Relaxed structures from a DFT study of N on O's site in amorphous In-Ga oxide (In:Ga = 1:5)

They can include metastable forms and reference structures, such as a clean host or a free molecule. Learned potentials proposed many of the starting structures, and made any amorphous part.

A periodic cell (Ga60In12NO107, charge -1), relaxed in r2SCAN:
180
Lattice="12.9408 0 0 0 12.9408 0 0 0 12.9408" pbc="T T T"
In 12.179 8.216 0.145
Ga 6.179 5.37 0.194
O 6.046 8.624 0.237
Ga 10.059 1.208 0.367
O 8.295 1.736 0.415
O 5.796 2.019 0.415
O 2.892 2.257 0.379
Ga 5.115 10.314 0.408
Ga 7.872 8.366 0.457
O 8.554 10.029 0.679
In 2.724 0.244 0.803
O 7.567 4.289 0.801
O 6.496 11.614 0.841
O 1.096 8.493 0.941
O 0.163 3.341 1.047
Ga 5.618 0.266 1.119
O 0.009 6.128 1.095
O 11.63 0.591 1.242
Ga 9.415 4.281 1.226
O 10.451 2.791 1.383
O 10.595 8.228 1.441
O 11.792 10.845 1.354
Ga 1.942 3.404 1.473
Ga 1.917 6.807 1.506
O 1.377 11.846 1.463
O 2.799 5.051 1.579
Ga 7.087 2.577 1.735
O 8.042 7.103 1.765
In 2.238 9.98 1.825
O 5.567 5.969 1.874
Ga 12.074 2.215 2.162
O 10.395 5.515 2.163
In 9.982 10.121 2.181
O 4.439 10.439 2.199
Ga 12.681 12.358 2.243
O 4.197 0.177 2.344
O 6.881 0.845 2.537
Ga 4.319 4.848 2.685
O 3.082 8.05 2.669
O 0.611 1.145 2.769
Ga 12.195 5.873 2.844
Ga 9.704 7.21 2.823
O 8.33 3.225 3.021
O 5.272 3.255 2.95
Ga 6.755 6.842 3.104
O 2.097 3.209 3.324
O 1.164 6.51 3.372
O 9.642 11.855 3.368
Ga 4.422 9.036 3.511
Ga 7.931 12.657 3.522
O 6.128 8.448 3.73
O 9.173 8.902 3.698
O 1.254 9.719 3.732
Ga 4.877 11.917 3.66
O 11.351 7.192 3.893
O 6.702 11.372 3.93
O 11.238 2.19 3.965
O 12.676 4.501 4.044
O 12.373 11.841 4.034
Ga 9.447 2.291 4.227
O 8.52 6.267 4.187
Ga 1.57 1.632 4.291
Ga 1.632 4.825 4.295
O 3.468 5.267 4.274
Ga 1.797 8.027 4.336
Ga 4.774 2.202 4.411
O 6.038 5.801 4.55
In 7.402 4.294 4.597
O 4.082 10.531 4.62
In 7.542 9.653 4.818
Ga 0.995 11.205 4.833
O 4.819 0.408 4.915
O 8.521 0.845 4.917
O 1.979 12.811 4.904
Ga 10.743 11.501 4.95
Ga 12.091 3.222 5.282
O 3.463 8.181 5.274
Ga 11.784 8.179 5.355
O 3.187 2.218 5.477
O 6.144 2.873 5.5
O 9.142 3.603 5.478
In 4.419 6.38 5.681
O 0.689 2.361 5.767
O 0.545 7.593 5.833
O 11.575 9.972 5.763
Ga 8.871 6.84 5.889
O 9.009 10.85 5.882
Ga 3.299 0.352 6.154
O 1.61 4.919 6.213
O 7.561 8.047 6.303
O 1.734 10.454 6.305
Ga 3.712 9.97 6.351
O 10.655 12.793 6.363
Ga 8.722 12.601 6.501
O 10.398 7.718 6.599
O 6.88 12.857 6.642
Ga 6.758 1.765 6.787
O 11.373 3.595 6.891
O 5.776 9.934 6.854
Ga 2.047 3.114 7.013
O 3.922 11.824 7.097
Ga 0.681 6.234 7.167
Ga 9.522 3.749 7.327
O 9.03 5.62 7.281
In 10.292 9.699 7.546
Ga 5.687 11.726 7.48
O 4.497 6.503 7.686
O 8.071 2.658 7.779
Ga 6.939 8.855 7.842
O 2.584 1.196 7.851
O 3.743 3.558 7.88
O 3.188 9.143 7.965
Ga 1.524 9.962 8.029
Ga 10.841 12.814 8.239
O 5.764 1.8 8.331
N 12.088 5.937 8.377
Ga 10.269 6.54 8.396
O 8.324 9.936 8.379
O 8.944 12.777 8.418
O 1.007 3.508 8.569
O 1.68 6.817 8.627
O 12.931 9.152 8.577
Ga 12.127 3.975 8.684
Ga 4.537 4.932 8.724
Ga 3.358 7.501 8.919
O 11.053 11.108 8.885
O 11.826 1.136 8.966
Ga 4.074 1.942 9.018
O 10.298 3.771 9.109
O 6.367 4.694 9.115
O 1.362 11.425 9.216
O 6.201 11.672 9.206
O 6.556 7.81 9.33
O 10.396 8.28 9.318
Ga 2.109 0.124 9.396
Ga 6.966 2.902 9.353
Ga 8.017 11.513 9.416
In 12.893 7.38 9.766
O 3.907 0.174 9.851
O 9.04 6.017 9.895
Ga 7.196 6.132 9.936
O 3.876 5.919 10.1
In 12.625 10.535 10.205
Ga 1.444 3.171 10.39
O 3.325 2.882 10.482
O 3.6 8.477 10.502
O 1.165 1.255 10.595
Ga 12.247 1.029 10.729
O 8.25 2.782 10.703
O 12.405 3.524 10.679
O 5.778 2.318 10.826
Ga 10.047 3.202 10.818
Ga 9.654 9.171 10.789
O 8.529 10.611 10.94
Ga 5.254 12.248 10.859
In 5.567 8.443 11.125
O 0.707 8.766 11.22
O 7.095 12.83 11.37
Ga 9.89 6.286 11.507
O 11.726 6.68 11.541
O 5.525 10.514 11.482
O 12.329 12.224 11.454
O 10.745 1.689 11.62
O 1.619 4.588 11.66
O 6.566 6.426 11.662
O 11.173 9.78 11.734
Ga 3.24 5.46 11.768
Ga 7.216 1.69 11.863
O 8.968 7.836 11.927
Ga 2.42 8.635 11.97
Ga 4.389 2.644 12.095
O 10.118 4.595 12.256
O 4.65 4.477 12.52
In 12.552 4.729 12.457
O 4.39 12.863 12.532
Ga 7.936 11.511 12.56
O 2.815 6.967 12.721
Ga 11.187 11.477 12.675
O 3.234 9.991 12.892
O 9.594 12.344 12.901

A periodic cell (Ga60In12NO107, charge -1), relaxed in HSE06:
180
Lattice="12.9408 0 0 0 12.9408 0 0 0 12.9408" pbc="T T T"
In 12.189 8.2 0.136
Ga 6.19 5.361 0.203
O 6.064 8.635 0.206
Ga 10.082 1.209 0.351
O 8.318 1.727 0.388
O 5.813 2.012 0.433
O 2.902 2.247 0.411
Ga 7.883 8.372 0.447
Ga 5.112 10.307 0.396
O 8.579 10.03 0.666
In 2.76 0.238 0.825
O 7.59 4.283 0.797
O 6.503 11.593 0.815
O 1.089 8.489 0.948
Ga 5.645 0.251 1.116
O 0.164 3.347 1.06
O 0.01 6.124 1.093
Ga 9.44 4.301 1.182
O 11.624 0.601 1.261
O 11.791 10.863 1.349
O 10.441 2.796 1.379
O 10.619 8.228 1.437
Ga 1.941 3.398 1.492
Ga 1.916 6.807 1.509
O 1.399 11.864 1.487
O 2.796 5.047 1.6
Ga 7.146 2.547 1.709
O 8.041 7.118 1.759
In 2.235 9.977 1.812
O 5.589 5.944 1.893
Ga 12.06 2.226 2.17
O 10.395 5.522 2.153
In 9.999 10.111 2.168
O 4.434 10.427 2.184
Ga 12.686 12.368 2.246
O 4.234 0.155 2.342
O 6.93 0.817 2.504
Ga 4.314 4.848 2.703
O 3.081 8.052 2.669
O 0.584 1.156 2.797
Ga 12.194 5.88 2.841
Ga 9.704 7.21 2.811
O 8.303 3.206 3.043
O 5.245 3.262 3.003
Ga 6.77 6.838 3.113
O 2.087 3.211 3.344
O 1.163 6.518 3.37
O 9.646 11.821 3.37
Ga 4.424 9.043 3.497
Ga 7.95 12.64 3.522
O 6.125 8.443 3.726
O 9.172 8.903 3.671
O 1.283 9.731 3.728
Ga 4.886 11.923 3.677
O 11.343 7.192 3.888
O 6.707 11.372 3.937
O 11.217 2.231 3.971
O 12.677 4.519 4.045
O 12.379 11.822 4.031
Ga 9.431 2.301 4.247
O 8.508 6.269 4.176
Ga 1.545 1.641 4.311
Ga 1.631 4.836 4.299
O 3.463 5.288 4.286
Ga 1.801 8.035 4.327
Ga 4.751 2.218 4.452
In 7.356 4.268 4.587
O 6.047 5.81 4.576
O 4.096 10.528 4.618
In 7.557 9.645 4.787
Ga 1.008 11.209 4.827
O 4.792 0.418 4.918
O 8.537 0.826 4.909
Ga 10.746 11.492 4.945
O 1.963 12.825 4.918
Ga 12.087 3.248 5.283
O 3.461 8.186 5.272
Ga 11.77 8.168 5.355
O 3.165 2.222 5.505
O 6.128 2.867 5.537
O 9.091 3.603 5.492
In 4.425 6.402 5.675
O 0.671 2.373 5.778
O 0.535 7.595 5.821
O 11.541 9.956 5.758
Ga 8.851 6.833 5.881
O 8.987 10.843 5.876
Ga 3.282 0.354 6.165
O 1.59 4.919 6.215
O 7.558 8.062 6.29
O 1.734 10.459 6.305
Ga 3.715 9.97 6.35
O 10.647 12.769 6.354
Ga 8.71 12.591 6.489
O 10.379 7.715 6.59
O 6.871 12.874 6.657
Ga 6.751 1.776 6.829
O 11.357 3.631 6.881
O 5.754 9.933 6.879
Ga 2.035 3.123 7.02
O 3.923 11.826 7.091
Ga 0.679 6.249 7.159
Ga 9.509 3.764 7.33
O 9.025 5.632 7.281
In 10.26 9.697 7.528
Ga 5.682 11.726 7.482
O 4.485 6.495 7.676
O 8.067 2.669 7.802
Ga 6.929 8.853 7.832
O 2.585 1.19 7.868
O 3.724 3.559 7.904
O 3.184 9.138 7.961
Ga 1.533 9.972 8.03
Ga 10.836 12.788 8.222
O 5.758 1.827 8.366
N 12.087 5.962 8.37
Ga 10.267 6.557 8.382
O 8.309 9.93 8.371
O 8.946 12.752 8.402
O 0.992 3.504 8.573
O 1.677 6.817 8.621
O 0.016 9.149 8.591
Ga 12.124 4.01 8.68
Ga 4.541 4.933 8.72
Ga 3.353 7.495 8.912
O 11.06 11.084 8.858
O 11.804 1.105 8.967
Ga 4.061 1.945 9.031
O 10.304 3.779 9.102
O 6.367 4.708 9.126
O 1.361 11.426 9.22
O 6.204 11.69 9.204
O 6.557 7.813 9.33
O 10.382 8.289 9.302
Ga 2.111 0.121 9.406
Ga 6.969 2.924 9.375
Ga 8.012 11.503 9.404
In 12.903 7.381 9.76
O 3.905 0.174 9.864
O 9.042 6.028 9.889
Ga 7.2 6.142 9.946
O 3.859 5.902 10.092
In 12.623 10.523 10.19
Ga 1.437 3.168 10.389
O 3.319 2.859 10.506
O 3.609 8.449 10.502
O 1.148 1.257 10.583
Ga 12.244 0.991 10.713
O 8.274 2.765 10.696
O 12.401 3.575 10.675
Ga 10.07 3.203 10.809
Ga 9.659 9.171 10.784
O 5.794 2.352 10.856
O 8.53 10.609 10.928
Ga 5.253 12.246 10.863
In 5.57 8.449 11.113
O 0.712 8.753 11.218
O 12.332 12.199 11.442
O 7.089 12.827 11.376
Ga 9.907 6.292 11.487
O 11.738 6.685 11.535
O 5.492 10.508 11.465
O 10.784 1.704 11.62
O 1.63 4.569 11.669
O 6.564 6.419 11.668
O 11.182 9.772 11.722
Ga 3.243 5.453 11.767
Ga 7.228 1.684 11.852
O 8.98 7.835 11.92
Ga 2.424 8.622 11.962
Ga 4.396 2.649 12.117
O 10.125 4.606 12.241
O 4.651 4.482 12.533
In 12.578 4.73 12.458
O 4.4 12.86 12.542
Ga 7.952 11.512 12.552
O 2.797 6.955 12.718
Ga 11.191 11.46 12.663
O 3.228 9.974 12.889
O 9.612 12.348 12.867
